Crystal record: K2NiCoH6 (P-3m1)

This crystal was derived from K2CuCoH6 (C2/m; itself a constructed crystal) by replacing Cu by Ni.

How was it computed?
Structure relaxed by r2SCAN in our DFT code. Also run on that structure: rev-vdW-DF2+SOC (VASP). Relaxed separately: the hybrid HSE06 (our DFT code) and PBEsol (our DFT code).

Computing times, on virtual CPUs of a shared AMD EPYC server
Method | k-points | One run
r2SCAN (our DFT code) | 6×6×7 | 62 s on 1 CPU
r2SCAN (VASP) | 6×6×7 | not given
PBEsol (our DFT code) | 6×6×7 | 34 s on 1 CPU
rev-vdW-DF2+SOC (VASP) | 6×6×7 | not given
r2SCAN+rVV10 (VASP) | 6×6×7 | not given
N12-SX (VASP) | 4×4×4 | not given
HSE06 (our DFT code) | 6×6×7 | 67 s on 6 CPUs
PBEsol+DMFT (w2dynamics) | 8×8×8 | not given
One run is the wall time to compute the 10-atom cell from scratch, at fixed geometry with those k-points, plus any analysis of its bands, orbitals and charges, which differs between methods. DMFT's k-points and times are for primitive cells, which can have fewer atoms, and one run covers its bands and all the iterations of its loop.

r2SCAN tends to overstate a metal's moments. HSE06 tends to make a metal's bands too wide and its moments too large, so a GGA is often nearer to measurement. The density of states is a broadened average over interpolated bands, and can be 20% or more from the value at the Fermi level itself. The spins were started parallel, and another order may lie lower. A review of the runs doubts the band gap, density of states and formation energy from HSE06 (our DFT code), as the run may have ended in a false, metastable or unconverged electronic or spin state.

Where are the atoms?
Trigonal, P-3m1 (No. 164), with a = 5.553 Å, c = 4.634 Å
H 6i (0.1261, 0.2521, 0.226)
K 2d (2/3, 1/3, 0.246)
Co 1a (0, 0, 0)
Ni 1b (0, 0, 1/2)

What does the calculation predict?
Property | r2SCAN | HSE06 | PBEsol | rev-vdW-DF2+SOC
Formation energy (eV/atom) | −0.232 | −0.241 | −0.226 | n/a
Spin moment per atom (μB) | 0.10 | 0.10 | 0.03 | 0.10
Volume per atom (Å³) | 12.37 | 12.63 | 12.22 | n/a
Bulk modulus (GPa) | 34 | n/a | 33 | n/a
Density of states at E_F (states/eV per atom) | 0.26 | 0.17 | 0.33 | 0.35
Shear modulus (GPa) | 19 | n/a | 18 | n/a
Debye temperature from elasticity (K) | 375 | n/a | 365 | n/a
Highest phonon at Γ (cm⁻¹) | n/a | n/a | 1561 | n/a

It has no band gap in r2SCAN, and the states at the Fermi level are mainly Ni d and Co d. It has none in HSE06 either. Dynamical mean-field theory (PBEsol+DMFT in w2dynamics; U = 7.3 eV and J = 0.88 eV on Co d; U = 8.5 eV and J = 0.93 eV on Ni d) describes the paramagnet at 600 K. Such results depend on U and J. The paramagnet is a bad metal, in which d electrons of Ni scatter too strongly to form quasiparticles, so it has no mass enhancement. It has no large unscreened d moment.

What is known of its stability?
At 0 K, PBEsol finds no imaginary vibration at the zone centre.